Relaxed point defects in La3Si5Mn (P-62c)

Each is one defect in a periodic cell, named by the atoms that it adds and removes. Nearby atoms may have rearranged, and its site needn't be the most stable one. Unless it was free, the lattice is the bulk crystal's, which may come from another functional.

One Mn vacancy (La24Mn7Si40, net moment 3.5 μB), relaxed in r2SCAN:
71
Lattice="7.1602 0 -8.9046 -14.3204 0 0 0 12.4031 0" pbc="T T T"
La -2.354 0.004 -8.899
La 4.811 0.007 -8.897
La 1.185 2.042 -8.901
La -5.978 2.057 -8.894
La 4.777 4.149 -8.894
La -2.403 4.159 -8.901
La -5.949 6.195 -8.892
La 1.239 6.192 -8.903
La -2.408 8.238 -8.896
La 4.765 8.234 -8.897
La -5.988 10.366 -8.898
Si -7.172 0.026 -6.678
Si -8.304 2.143 -6.678
Si -3.589 2.092 -6.678
Si -1.176 2.09 -6.678
Si 3.611 2.07 -6.678
Si -4.857 4.143 -6.678
Mn 0.008 4.138 -6.678
Si 2.378 4.128 -6.678
Si -8.313 6.122 -6.678
Si -3.594 6.181 -6.678
Si -1.177 6.176 -6.678
Si 3.611 6.193 -6.678
Si -7.174 8.246 -6.678
Si -4.772 8.278 -6.678
Si 0.005 8.266 -6.678
Si 2.406 8.283 -6.678
Si -8.381 10.335 -6.678
Mn -3.597 10.339 -6.678
Si -1.229 10.33 -6.678
Mn 3.574 10.336 -6.678
Si -4.769 12.397 -6.678
Si 0.001 12.398 -6.678
Si 2.401 12.383 -6.678
La -9.509 0.007 -4.46
La -2.354 0.004 -4.458
La 1.185 2.042 -4.456
La -5.978 2.057 -4.463
La -9.544 4.149 -4.463
La -2.403 4.159 -4.456
La -5.949 6.195 -4.465
La 1.239 6.192 -4.454
La -9.556 8.234 -4.46
La -2.408 8.238 -4.461
La -5.988 10.366 -4.459
La 1.179 10.361 -4.45
Si -7.154 4.133 -2.254
Si -11.924 0.024 -2.216
Si -7.16 0.006 -2.231
Si -4.764 0.024 -2.236
Si 0 0.006 -2.221
Mn -10.743 2.067 -2.229
Si -8.382 2.066 -2.214
Mn -3.582 2.067 -2.223
Si -1.222 2.066 -2.238
Si -11.912 4.116 -2.238
Si -4.751 4.116 -2.214
Si 0.007 4.133 -2.199
Si -10.739 6.199 -2.223
Si -8.345 6.221 -2.219
Si -3.579 6.199 -2.23
Si -1.185 6.221 -2.233
Si -11.96 8.264 -2.217
Mn -7.163 8.261 -2.226
Si -4.8 8.264 -2.236
Mn -0.003 8.261 -2.226
Si -10.737 10.334 -2.228
Si -8.338 10.313 -2.226
Si -3.577 10.334 -2.225
Si -1.177 10.313 -2.226
La -5.981 10.361 -0.003
